Relaxed structures: P4/mbm Nb3Si2(111) on P6/mmm LaCu2(0001)

2 cells of Nb3Si2(111) on 7 of LaCu2(0001), with [01-1] along [1-100]; the film is strained by +2.1% and −2.9% in the plane and +0.5% along its normal. The learned potential PET-MAD placed the film on the substrate, for up to three pairs of terminations. DFT then relaxed up to 6 Å on each side of the interface, with the rest of the substrate held and the rest of the film rigid, and the same atoms of each slab alone.

The interface (42 Cu, 21 La, 60 Nb and 40 Si atoms), relaxed in r2SCAN+rVV10:
163
Lattice="0 7.4189 0 -14.9916 -3.7095 0 0 0 38.4" pbc="T T F"
La -12.848 -0.006 7.254
La -8.565 -0.006 7.254
La -4.281 -0.006 7.254
La -14.99 3.703 7.254
La -10.706 3.703 7.254
La -6.423 3.703 7.254
La -2.14 3.703 7.254
Cu -12.846 -2.477 8.887
Cu -14.989 -1.24 8.89
Cu -10.706 -1.24 8.89
Cu -6.423 -1.24 8.89
Cu -14.987 1.233 8.887
Cu -10.704 1.233 8.887
Cu -6.421 1.233 8.887
Cu -2.138 1.233 8.887
Cu -12.848 2.469 8.89
Cu -8.564 2.469 8.89
Cu -4.281 2.469 8.89
Cu -8.562 4.942 8.887
Cu -4.279 4.942 8.887
Cu -2.139 6.179 8.89
La -12.857 -0.006 10.846
La -8.574 -0.006 10.846
La -4.29 -0.006 10.846
La -10.715 3.703 10.846
La -6.432 3.703 10.846
La -2.149 3.703 10.846
La -0.007 7.413 10.846
Cu -14.989 1.196 12.639
Cu -2.122 1.234 12.576
Cu -8.557 2.51 12.574
Cu -2.211 6.059 12.644
Cu -14.987 -1.265 12.738
Cu -10.759 1.287 12.671
Cu -6.36 1.294 12.74
Cu -8.592 5.023 12.679
Cu -6.308 -1.28 12.815
Cu -4.228 2.491 12.832
Cu -12.899 2.554 12.772
Cu -10.815 -1.153 12.96
Cu -12.944 -2.4 13.222
Cu -4.176 4.801 13.447
La -8.495 0.136 14.401
La -4.096 0.079 14.507
La -10.652 3.721 14.515
La -0.302 7.207 14.525
La -12.986 0.303 14.813
La -6.761 3.796 14.799
La -1.544 3.557 14.978
Cu -4.257 2.9 15.284
Cu -13.307 -2.39 15.985
Cu -10.831 -0.976 16.044
Cu -3.799 5.154 16.046
Cu -5.871 1.228 16.244
Cu -12.748 2.689 16.395
Cu -8.718 -2.015 16.453
Cu -6.327 -1.211 16.469
Cu -10.461 1.46 16.803
Cu -2.423 -0.456 16.917
Cu -0.794 1.201 16.949
Cu -8.476 2.871 16.962
Cu -0.09 5.624 16.99
Cu -8.053 0.489 17.127
Nb -3.357 2.177 17.633
Nb -10.815 4.122 17.679
Si -5.037 4.253 17.707
Si -12.44 -1.225 17.79
Nb -2.457 4.873 18.435
Nb -13.732 3.987 18.53
Nb -14.898 -0.74 18.57
Nb -4.789 -0.687 18.573
Nb -9.986 -0.627 18.579
Nb -12.415 1.21 18.593
Nb -6.234 2.126 18.571
Nb -7.43 4.744 18.63
Si -7.416 -0.104 19.217
Si -14.97 1.807 19.233
Nb -1.604 0.112 19.525
Nb -9.127 1.938 19.537
Si -4.056 1.301 19.935
Si -2.13 2.696 19.873
Si -11.573 3.16 19.941
Si -9.643 4.536 19.932
Nb -12.064 -1.7 20.393
Nb -4.551 3.853 20.367
Si -6.19 5.859 20.646
Si -13.72 0.314 20.66
Nb -3.734 -0.907 21.3
Nb -11.246 0.946 21.322
Nb -0.013 1.871 21.309
Nb -7.499 3.719 21.326
Nb -8.744 -0.98 21.392
Nb -6.219 0.985 21.358
Nb -13.73 2.862 21.355
Nb -1.27 4.596 21.369
Si -1.292 -0.264 22.043
Si -8.788 1.587 22.049
Nb -2.935 1.759 22.325
Nb -10.457 3.604 22.329
Si -3.453 4.324 22.75
Si -12.875 -2.631 22.768
Si -10.947 -1.246 22.76
Si -5.367 2.93 22.759
Nb -13.391 -0.072 23.202
Nb -5.895 5.492 23.202
Si -7.552 0.098 23.485
Si -0.056 5.663 23.485
Nb -8.819 -2.05 24.175
Nb -10.089 0.69 24.18
Nb -5.071 0.73 24.176
Nb -0.053 0.778 24.168
Nb -12.567 2.585 24.176
Nb -7.549 2.633 24.168
Nb -1.323 3.515 24.175
Nb -2.594 6.254 24.18
Si -2.588 1.367 24.867
Si -10.084 3.221 24.867
Nb -11.744 -2.173 25.15
Nb -4.248 3.392 25.15
Si -14.183 -1.009 25.6
Si -12.266 0.394 25.584
Si -6.687 4.555 25.6
Si -4.771 5.958 25.584
Nb -7.219 -0.294 26.015
Nb -14.714 1.56 26.015
Si -1.375 -0.118 26.281
Si -8.87 1.736 26.281
Nb -13.897 -3.185 27.008
Nb -10.154 -0.397 27.012
Nb -3.902 0.484 27.011
Nb -11.397 2.338 27.011
Nb -6.401 2.379 27.008
Nb -1.392 2.41 26.997
Nb -8.887 4.265 26.997
Nb -2.658 5.167 27.012
Si -11.412 -2.563 27.72
Si -3.916 3.002 27.72
Nb -13.073 -0.527 27.959
Nb -5.578 5.037 27.959
Si -8.028 -1.211 28.392
Si -6.097 0.177 28.375
Si -13.593 2.032 28.375
Si -0.532 4.354 28.392
Nb -8.581 1.405 28.789
Nb -1.086 6.969 28.789
Si -2.73 1.547 29.401
Si -10.225 3.401 29.401
Nb -10.235 -1.413 29.749
Nb -2.739 4.151 29.749
Nb -3.978 -0.673 29.832
Nb -11.474 1.182 29.832
Nb -5.331 2.153 29.753
Nb -0.191 2.153 29.82
Nb -12.827 4.008 29.753
Nb -7.687 4.008 29.82
Si -12.753 -0.914 30.633
Nb -6.946 -0.674 30.619
Nb -14.442 1.18 30.619
Si -5.258 4.65 30.633
Si -9.295 0.443 31.242
Si -7.433 1.828 31.241
Si -14.928 3.683 31.241
Si -1.8 6.007 31.242

The strained slab of P4/mbm Nb3Si2(111) alone (60 Nb and 40 Si atoms), relaxed in r2SCAN+rVV10:
100
Lattice="0 7.4189 0 -14.9916 -3.7095 0 0 0 26.88" pbc="T T F"
Si -12.502 -1.206 6.665
Si -5.008 4.36 6.665
Nb -3.397 2.303 6.752
Nb -10.889 4.157 6.752
Nb -10.061 -0.618 7.582
Nb -4.894 -0.629 7.629
Nb -12.39 1.225 7.629
Nb -6.168 2.184 7.612
Nb -13.663 4.037 7.612
Nb -2.567 4.947 7.581
Nb -14.921 -0.79 7.665
Nb -7.428 4.775 7.665
Si -7.507 -0.021 7.829
Si -0.011 5.543 7.829
Nb -1.649 0.141 8.513
Nb -9.144 1.997 8.512
Si -2.17 2.734 8.911
Si -9.666 4.589 8.913
Si -4.075 1.33 8.965
Si -11.571 3.184 8.965
Nb -12.092 -1.662 9.379
Nb -4.596 3.902 9.379
Si -6.282 -1.463 9.623
Si -13.777 0.392 9.624
Nb -3.78 -0.878 10.302
Nb -11.276 0.977 10.303
Nb -6.265 1.06 10.315
Nb -0.044 1.92 10.293
Nb -13.761 2.914 10.315
Nb -7.539 3.775 10.293
Nb -8.815 -0.91 10.352
Nb -1.319 4.654 10.352
Si -1.315 -0.223 11.025
Si -8.811 1.632 11.025
Nb -2.983 1.799 11.315
Nb -10.479 3.653 11.316
Si -12.908 -2.592 11.75
Si -10.983 -1.207 11.753
Si -5.412 2.972 11.751
Si -3.487 4.357 11.752
Nb -13.425 -0.029 12.186
Nb -5.929 5.535 12.186
Si -7.586 0.141 12.469
Si -0.09 5.706 12.469
Nb -8.853 -2.007 13.159
Nb -10.123 0.732 13.164
Nb -5.105 0.773 13.16
Nb -0.087 0.821 13.152
Nb -12.601 2.628 13.16
Nb -7.583 2.675 13.152
Nb -1.357 3.558 13.159
Nb -2.627 6.297 13.164
Si -2.622 1.409 13.851
Si -10.118 3.264 13.851
Nb -11.778 -2.13 14.134
Nb -4.282 3.435 14.134
Si -14.217 -0.967 14.584
Si -12.3 0.436 14.568
Si -6.721 4.598 14.584
Si -4.805 6.001 14.568
Nb -7.253 -0.252 14.998
Nb -14.748 1.603 14.998
Si -1.409 -0.076 15.265
Si -8.904 1.779 15.265
Nb -13.931 -3.142 15.992
Nb -10.188 -0.354 15.996
Nb -3.936 0.527 15.995
Nb -11.431 2.381 15.995
Nb -6.435 2.422 15.992
Nb -1.426 2.453 15.982
Nb -8.921 4.307 15.982
Nb -2.692 5.21 15.996
Si -11.446 -2.52 16.704
Si -3.95 3.044 16.704
Nb -13.107 -0.484 16.943
Nb -5.612 5.08 16.943
Si -8.062 -1.168 17.376
Si -6.131 0.22 17.359
Si -13.627 2.075 17.359
Si -0.566 4.396 17.376
Nb -8.615 1.448 17.773
Nb -1.12 7.012 17.773
Si -2.764 1.589 18.385
Si -10.259 3.444 18.385
Nb -10.269 -1.37 18.733
Nb -5.365 2.196 18.737
Nb -12.861 4.051 18.737
Nb -2.773 4.194 18.733
Nb -4.012 -0.63 18.817
Nb -11.508 1.225 18.817
Nb -0.225 2.196 18.804
Nb -7.721 4.05 18.804
Si -12.787 -0.871 19.617
Nb -6.98 -0.632 19.603
Nb -14.476 1.223 19.603
Si -5.292 4.693 19.617
Si -14.962 -3.694 20.225
Si -9.329 0.486 20.226
Si -7.467 1.871 20.225
Si -1.834 6.05 20.226

The interface (42 Cu, 21 La, 60 Nb and 40 Si atoms), relaxed in r2SCAN+rVV10:
163
Lattice="0 7.4189 0 -14.9916 -3.7095 0 0 0 38.4" pbc="T T F"
La -12.848 -0.006 7.316
La -8.565 -0.006 7.316
La -4.281 -0.006 7.316
La -14.99 3.703 7.316
La -10.706 3.703 7.316
La -6.423 3.703 7.316
La -2.14 3.703 7.316
Cu -12.846 -2.477 8.949
Cu -14.987 1.233 8.949
Cu -10.704 1.233 8.949
Cu -6.421 1.233 8.949
Cu -2.138 1.233 8.949
Cu -8.562 4.942 8.949
Cu -4.279 4.942 8.949
Cu -14.989 -1.24 8.951
Cu -10.706 -1.24 8.951
Cu -6.423 -1.24 8.951
Cu -12.848 2.469 8.951
Cu -8.564 2.469 8.951
Cu -4.281 2.469 8.951
Cu -2.139 6.179 8.951
La -12.857 -0.006 10.908
La -8.574 -0.006 10.908
La -4.29 -0.006 10.908
La -10.715 3.703 10.908
La -6.432 3.703 10.908
La -2.149 3.703 10.908
La -0.007 7.413 10.908
Cu -12.884 -2.662 12.681
Cu -6.401 -1.262 12.708
Cu -6.421 1.282 12.736
Cu -0.027 2.369 12.657
Cu -0.006 4.898 12.685
Cu -12.856 2.319 12.805
Cu -4.187 2.524 12.77
Cu -10.721 -1.406 12.902
Cu -8.557 4.846 12.876
Cu -2.058 6.242 12.871
Cu -4.175 5.032 12.963
Cu -10.769 1.088 13.11
Cu -2.05 1.258 13.208
Cu -8.629 2.437 13.162
La -13.088 -0.482 14.511
La -8.46 -0.164 14.606
La -4.309 0.209 14.636
La -6.182 3.739 14.683
La -1.9 3.888 14.791
La -14.82 3.381 14.911
La -11.003 3.52 14.889
Cu -1.915 1.293 15.937
Cu -8.457 2.486 15.864
Cu -11.255 0.801 16.012
Cu -4.039 5.209 15.975
Cu -10.343 -1.535 16.267
Cu -6.421 1.034 16.436
Cu -8.144 4.81 16.609
Cu -4.231 2.552 16.701
Cu -13.673 0.961 16.82
Cu -12.719 -2.288 16.854
Cu -6.143 -1.376 16.898
Cu -14.968 -1.12 16.852
Si -2.265 -0.515 17.342
Si -9.785 1.608 17.551
Cu -0.878 4.989 17.646
Cu -8.352 -0.369 17.707
Nb -14.826 -3.354 18.26
Nb -7.394 2.379 18.329
Nb -11.171 -0.487 18.413
Nb -4.67 0.213 18.431
Nb -2.207 2.121 18.422
Nb -12.201 2.182 18.446
Nb -9.817 4.1 18.392
Nb -3.631 4.94 18.404
Si -4.862 2.778 18.94
Si -12.34 -2.739 19.036
Nb -13.942 -0.746 19.37
Nb -6.452 4.798 19.403
Si -6.983 0.032 19.628
Si -14.486 1.846 19.628
Si -1.442 4.151 19.743
Si -8.934 -1.368 19.751
Nb -1.908 6.722 20.117
Nb -9.415 1.195 20.17
Si -3.579 1.325 20.469
Si -11.07 3.21 20.501
Nb -4.886 -0.819 21.102
Nb -12.384 1.058 21.139
Nb -1.103 1.958 21.107
Nb -8.602 3.848 21.118
Nb -11.102 -1.663 21.167
Nb -6.122 1.9 21.183
Nb -13.634 3.757 21.175
Nb -3.604 3.858 21.153
Si -13.655 -1.098 21.866
Si -6.156 4.463 21.877
Nb -7.803 -0.921 22.122
Nb -0.309 4.634 22.117
Si -8.309 1.636 22.549
Si -2.746 5.8 22.539
Si -0.82 7.185 22.545
Si -10.236 0.251 22.565
Nb -3.239 0.943 23.002
Nb -10.738 2.805 23.012
Si -12.414 -2.595 23.282
Si -4.918 2.969 23.282
Nb -14.951 -2.004 23.978
Nb -9.933 -1.963 23.973
Nb -12.411 -0.061 23.965
Nb -6.185 0.821 23.973
Nb -13.681 2.676 23.973
Nb -7.455 3.56 23.978
Nb -2.437 3.601 23.973
Nb -4.915 5.503 23.965
Si -7.45 -1.327 24.664
Si -14.946 0.528 24.664
Nb -9.11 0.698 24.947
Nb -1.614 6.262 24.947
Si -4.053 0.006 25.398
Si -2.137 1.409 25.382
Si -11.549 1.861 25.398
Si -9.633 3.264 25.382
Nb -4.578 2.573 25.831
Nb -12.074 4.428 25.831
Si -13.728 -0.962 26.087
Si -6.232 4.603 26.087
Nb -11.274 -0.31 26.831
Nb -6.252 -0.263 26.779
Nb -0.027 0.629 26.836
Nb -13.748 1.592 26.779
Nb -7.523 2.484 26.836
Nb -1.299 3.363 26.798
Nb -8.795 5.218 26.798
Nb -3.778 5.255 26.831
Si -8.821 0.355 27.499
Si -1.325 5.919 27.499
Nb -2.947 0.503 27.767
Nb -10.443 2.358 27.767
Si -10.963 -2.511 28.203
Si -5.392 1.66 28.209
Si -3.467 3.054 28.203
Si -12.888 3.515 28.209
Nb -13.413 -1.33 28.611
Nb -5.917 4.234 28.611
Si -7.591 -1.139 28.87
Si -0.095 4.425 28.87
Nb -10.16 -0.53 29.587
Nb -5.093 -0.549 29.645
Nb -12.588 1.306 29.645
Nb -7.609 1.417 29.57
Nb -2.664 5.034 29.587
Nb -0.113 6.982 29.57
Nb -1.316 2.272 29.694
Nb -8.812 4.127 29.694
Si -2.622 0.122 30.447
Si -10.118 1.977 30.447
Nb -4.303 2.183 30.446
Nb -11.798 4.038 30.446
Si -14.195 -2.241 31.105
Si -12.297 -0.844 31.116
Si -6.699 3.324 31.105
Si -4.801 4.72 31.116
Nb -7.174 -1.531 31.227
Nb -14.67 0.324 31.227

The strained slab of P4/mbm Nb3Si2(111) alone (60 Nb and 40 Si atoms), relaxed in r2SCAN+rVV10:
100
Lattice="0 7.4189 0 -14.9916 -3.7095 0 0 0 26.88" pbc="T T F"
Si -2.313 -0.336 6.583
Si -9.809 1.519 6.583
Nb -14.902 -3.399 7.492
Nb -11.02 -0.601 7.512
Nb -7.406 2.165 7.491
Nb -3.524 4.963 7.512
Nb -4.668 0.109 7.624
Nb -12.164 1.964 7.624
Nb -2.247 2.023 7.608
Nb -9.742 3.878 7.608
Si -12.323 -2.831 7.793
Si -4.827 2.733 7.793
Nb -13.931 -0.867 8.467
Nb -6.435 4.697 8.467
Si -8.866 -1.459 8.691
Si -6.995 -0.095 8.67
Si -14.491 1.76 8.67
Si -1.37 4.106 8.691
Nb -9.416 1.104 9.26
Nb -1.92 6.669 9.26
Si -3.62 1.293 9.592
Si -11.116 3.148 9.592
Nb -11.091 -1.742 10.2
Nb -4.874 -0.888 10.214
Nb -12.37 0.967 10.214
Nb -6.144 1.841 10.243
Nb -1.114 1.912 10.213
Nb -13.64 3.696 10.243
Nb -8.61 3.767 10.213
Nb -3.595 3.822 10.2
Si -13.642 -1.176 10.945
Si -6.147 4.388 10.945
Nb -7.803 -1.002 11.195
Nb -0.307 4.562 11.195
Si -10.22 0.151 11.639
Si -8.3 1.543 11.638
Si -2.724 5.715 11.639
Si -0.804 7.107 11.638
Nb -3.231 0.863 12.096
Nb -10.727 2.718 12.096
Si -12.402 -2.673 12.359
Si -4.907 2.892 12.359
Nb -12.399 -0.138 13.042
Nb -6.173 0.744 13.05
Nb -13.669 2.598 13.05
Nb -4.903 5.426 13.042
Nb -14.94 -2.081 13.055
Nb -9.922 -2.041 13.05
Nb -7.444 3.483 13.055
Nb -2.426 3.524 13.05
Si -7.439 -1.405 13.741
Si -14.935 0.45 13.741
Nb -9.098 0.621 14.024
Nb -1.602 6.185 14.024
Si -4.042 -0.071 14.475
Si -2.125 1.332 14.459
Si -11.538 1.784 14.475
Si -9.621 3.187 14.459
Nb -4.566 2.496 14.907
Nb -12.062 4.351 14.907
Si -13.717 -1.039 15.164
Si -6.221 4.525 15.164
Nb -11.262 -0.387 15.908
Nb -6.24 -0.341 15.856
Nb -0.015 0.551 15.912
Nb -13.736 1.514 15.856
Nb -7.511 2.406 15.912
Nb -1.287 3.285 15.875
Nb -8.783 5.14 15.875
Nb -3.767 5.177 15.908
Si -8.81 0.277 16.576
Si -1.314 5.841 16.576
Nb -2.936 0.425 16.844
Nb -10.432 2.28 16.844
Si -10.952 -2.588 17.28
Si -5.381 1.582 17.286
Si -3.456 2.976 17.28
Si -12.877 3.437 17.286
Nb -13.401 -1.407 17.688
Nb -5.906 4.157 17.688
Si -7.579 -1.217 17.947
Si -0.084 4.347 17.947
Nb -7.597 1.34 18.647
Nb -0.101 6.904 18.647
Nb -10.148 -0.607 18.664
Nb -5.081 -0.626 18.722
Nb -12.577 1.229 18.722
Nb -2.653 4.957 18.664
Nb -1.304 2.194 18.77
Nb -8.8 4.049 18.77
Si -2.611 0.045 19.524
Si -10.106 1.899 19.524
Nb -4.291 2.106 19.523
Nb -11.787 3.961 19.523
Si -14.183 -2.318 20.182
Si -12.286 -0.922 20.193
Si -6.687 3.246 20.182
Si -4.79 4.643 20.193
Nb -7.163 -1.609 20.303
Nb -14.659 0.246 20.303

The interface (42 Cu, 21 La, 60 Nb and 40 Si atoms), relaxed in r2SCAN+rVV10:
163
Lattice="0 7.4189 0 -14.9916 -3.7095 0 0 0 38.4" pbc="T T F"
La -12.848 -0.006 7.31
La -8.565 -0.006 7.31
La -4.281 -0.006 7.31
La -14.99 3.703 7.31
La -10.706 3.703 7.31
La -6.423 3.703 7.31
La -2.14 3.703 7.31
Cu -12.846 -2.477 8.943
Cu -14.989 -1.24 8.946
Cu -10.706 -1.24 8.946
Cu -6.423 -1.24 8.946
Cu -14.987 1.233 8.943
Cu -10.704 1.233 8.943
Cu -6.421 1.233 8.943
Cu -2.138 1.233 8.943
Cu -12.848 2.469 8.946
Cu -8.564 2.469 8.946
Cu -4.281 2.469 8.946
Cu -8.562 4.942 8.943
Cu -4.279 4.942 8.943
Cu -2.139 6.179 8.946
La -12.857 -0.006 10.902
La -8.574 -0.006 10.902
La -4.29 -0.006 10.902
La -10.715 3.703 10.902
La -6.432 3.703 10.902
La -2.149 3.703 10.902
La -0.007 7.413 10.902
Cu -4.269 4.868 12.64
Cu -12.892 -2.45 12.704
Cu -6.444 -1.258 12.683
Cu -10.723 -1.201 12.729
Cu -2.19 1.228 12.66
Cu -4.378 2.358 12.682
Cu -8.651 4.909 12.702
Cu -14.841 1.306 12.797
Cu -0.115 2.625 12.859
Cu -2.037 5.938 12.926
Cu -6.486 1.111 13.134
Cu -8.69 2.386 13.13
Cu -12.829 2.559 13.072
Cu -10.79 1.278 13.288
La -6.513 3.75 14.34
La -4.023 -0.25 14.526
La -0.233 0.348 14.583
La -12.807 -0.347 14.773
La -8.696 -0.279 14.904
La -2.829 3.404 15.048
La -10.727 4.051 15.032
Cu -0.369 4.739 15.069
Cu -13.209 2.363 15.496
Cu -6.353 1.167 15.742
Cu -8.623 2.448 16.039
Cu -10.856 1.339 16.193
Cu -5.5 5.601 16.33
Cu -2.366 0.892 16.64
Cu -0.118 2.67 16.567
Cu -7.777 4.814 16.69
Cu -1.644 5.967 16.766
Cu -12.971 -2.499 16.862
Cu -5.382 3.209 16.941
Cu -11.049 -0.908 17.287
Si -14.472 1.196 17.344
Si -4.762 0.839 17.428
Si -6.909 -0.516 17.544
Cu -3.637 4.84 17.493
Si -12.409 2.612 17.574
Nb -14.902 -3.619 18.178
Nb -7.323 1.95 18.213
Si -9.119 3.955 18.248
Si -1.557 2.175 18.351
Nb -10.273 1.765 18.852
Nb -14.023 -0.934 18.997
Nb -6.532 4.634 19.047
Nb -8.957 -0.98 19.093
Nb -2.787 -0.057 19.058
Nb -11.529 4.486 19.147
Nb -1.468 4.615 19.132
Nb -4.015 2.624 19.21
Si -11.548 -0.337 19.577
Si -4.065 5.221 19.721
Nb -5.703 -0.179 19.963
Nb -13.21 1.664 19.965
Si -13.75 -3.143 20.439
Si -8.205 1.03 20.443
Si -6.257 2.415 20.48
Si -0.659 6.587 20.469
Nb -1.163 1.716 20.918
Nb -8.668 3.58 20.896
Si -10.325 -1.808 21.157
Si -2.811 3.745 21.198
Nb -7.855 -1.186 21.819
Nb -10.355 0.728 21.834
Nb -11.603 3.452 21.826
Nb -0.348 4.373 21.838
Nb -12.862 -1.242 21.873
Nb -4.104 1.597 21.855
Nb -5.367 4.318 21.906
Nb -2.83 6.286 21.863
Si -5.399 -0.542 22.535
Si -12.886 1.313 22.527
Nb -7.061 1.466 22.834
Nb -14.537 3.33 22.832
Si -1.98 0.792 23.277
Si -0.063 2.195 23.261
Si -9.475 2.646 23.277
Si -7.559 4.049 23.261
Nb -10 -2.206 23.71
Nb -2.504 3.359 23.71
Si -11.657 -0.18 23.993
Si -4.161 5.384 23.993
Nb -12.924 -2.329 24.683
Nb -6.699 -1.444 24.688
Nb -14.194 0.411 24.688
Nb -9.176 0.451 24.684
Nb -4.158 0.499 24.676
Nb -11.654 2.353 24.676
Nb -5.428 3.236 24.683
Nb -1.68 6.016 24.684
Si -6.694 1.087 25.375
Si -14.189 2.942 25.375
Nb -0.857 1.258 25.658
Nb -8.353 3.113 25.658
Si -8.892 -1.737 26.088
Si -3.306 2.446 26.097
Si -1.396 3.827 26.088
Si -10.802 4.301 26.097
Nb -11.333 -0.568 26.513
Nb -3.837 4.996 26.513
Si -5.484 -0.39 26.803
Si -12.98 1.465 26.803
Nb -14.263 -0.669 27.532
Nb -8.015 0.203 27.517
Nb -3.022 0.259 27.521
Nb -10.518 2.114 27.521
Nb -5.485 2.137 27.514
Nb -12.981 3.991 27.514
Nb -6.767 4.895 27.532
Nb -0.519 5.767 27.517
Si -0.519 0.862 28.221
Si -8.015 2.716 28.221
Nb -2.202 2.907 28.471
Nb -9.698 4.761 28.471
Si -10.23 -0.083 28.843
Si -2.734 5.481 28.843
Si -12.14 -1.473 28.899
Si -4.644 4.091 28.899
Nb -5.165 -0.753 29.305
Nb -12.66 1.102 29.305
Si -6.802 1.265 29.965
Si -14.298 3.12 29.965
Nb -14.371 -1.663 30.187
Nb -8.162 -0.952 30.215
Nb -1.93 0.033 30.195
Nb -9.426 1.888 30.195
Nb -6.875 3.901 30.187
Nb -0.666 4.612 30.215
Nb -4.239 1.916 30.258
Nb -11.735 3.77 30.258
Nb -10.938 -1.01 31.052
Nb -3.443 4.554 31.052
Si -1.813 2.465 31.189
Si -9.309 4.32 31.189

The strained slab of P4/mbm Nb3Si2(111) alone (60 Nb and 40 Si atoms), relaxed in r2SCAN+rVV10:
100
Lattice="0 7.4189 0 -14.9916 -3.7095 0 0 0 26.88" pbc="T T F"
Si -6.854 -0.611 6.63
Si -14.35 1.244 6.63
Si -4.969 0.758 6.656
Si -12.465 2.612 6.656
Nb -7.328 1.895 7.28
Si -1.546 2.158 7.252
Nb -14.823 3.75 7.28
Si -9.041 4.013 7.252
Nb -14.115 -0.914 8.097
Nb -8.975 -0.903 8.129
Nb -2.817 0.059 8.086
Nb -10.313 1.914 8.086
Nb -6.619 4.65 8.096
Nb -1.479 4.661 8.129
Nb -4.074 2.657 8.152
Nb -11.57 4.512 8.152
Si -11.583 -0.297 8.401
Si -4.087 5.267 8.401
Nb -5.73 -0.172 9.087
Nb -13.225 1.683 9.087
Si -13.762 -3.116 9.51
Si -8.205 1.055 9.517
Si -6.267 2.449 9.51
Si -0.709 6.619 9.516
Nb -1.2 1.754 9.941
Nb -8.696 3.609 9.941
Si -10.382 -1.756 10.161
Si -2.886 3.808 10.161
Nb -12.896 -1.192 10.904
Nb -7.899 -1.158 10.878
Nb -10.385 0.761 10.873
Nb -4.132 1.635 10.877
Nb -11.628 3.49 10.877
Nb -5.4 4.373 10.904
Nb -0.403 4.407 10.878
Nb -2.889 6.325 10.873
Si -5.42 -0.513 11.602
Si -12.916 1.342 11.602
Nb -7.079 1.5 11.877
Nb -14.575 3.355 11.877
Si -2.008 0.817 12.312
Si -0.091 2.22 12.296
Si -9.503 2.672 12.312
Si -7.587 4.075 12.296
Nb -10.028 -2.18 12.745
Nb -2.532 3.384 12.745
Si -11.685 -0.155 13.028
Si -4.189 5.409 13.028
Nb -12.952 -2.303 13.719
Nb -6.727 -1.419 13.723
Nb -14.222 0.436 13.723
Nb -9.204 0.477 13.719
Nb -4.186 0.524 13.711
Nb -11.682 2.379 13.711
Nb -5.456 3.261 13.719
Nb -1.708 6.041 13.719
Si -6.722 1.113 14.41
Si -14.217 2.968 14.41
Nb -0.885 1.283 14.693
Nb -8.381 3.138 14.693
Si -8.92 -1.711 15.124
Si -3.334 2.472 15.132
Si -1.424 3.853 15.124
Si -10.83 4.326 15.132
Nb -11.361 -0.542 15.548
Nb -3.865 5.022 15.548
Si -5.512 -0.365 15.838
Si -13.008 1.49 15.838
Nb -5.513 2.162 16.549
Nb -13.009 4.017 16.549
Nb -14.291 -0.643 16.568
Nb -8.043 0.228 16.552
Nb -3.05 0.285 16.557
Nb -10.546 2.14 16.557
Nb -6.795 4.921 16.568
Nb -0.547 5.793 16.552
Si -0.547 0.887 17.257
Si -8.043 2.742 17.257
Nb -2.23 2.932 17.507
Nb -9.726 4.787 17.507
Si -12.168 -1.447 17.935
Si -10.258 -0.057 17.878
Si -4.672 4.117 17.935
Si -2.762 5.507 17.878
Nb -5.192 -0.728 18.34
Nb -12.688 1.127 18.34
Si -6.83 1.29 19
Si -14.326 3.145 19
Nb -14.399 -1.637 19.223
Nb -8.19 -0.927 19.25
Nb -1.958 0.059 19.231
Nb -9.454 1.914 19.231
Nb -6.903 3.927 19.223
Nb -0.694 4.638 19.25
Nb -4.267 1.941 19.293
Nb -11.763 3.796 19.293
Nb -10.966 -0.985 20.087
Nb -3.471 4.579 20.087
Si -1.841 2.491 20.224
Si -9.337 4.346 20.224
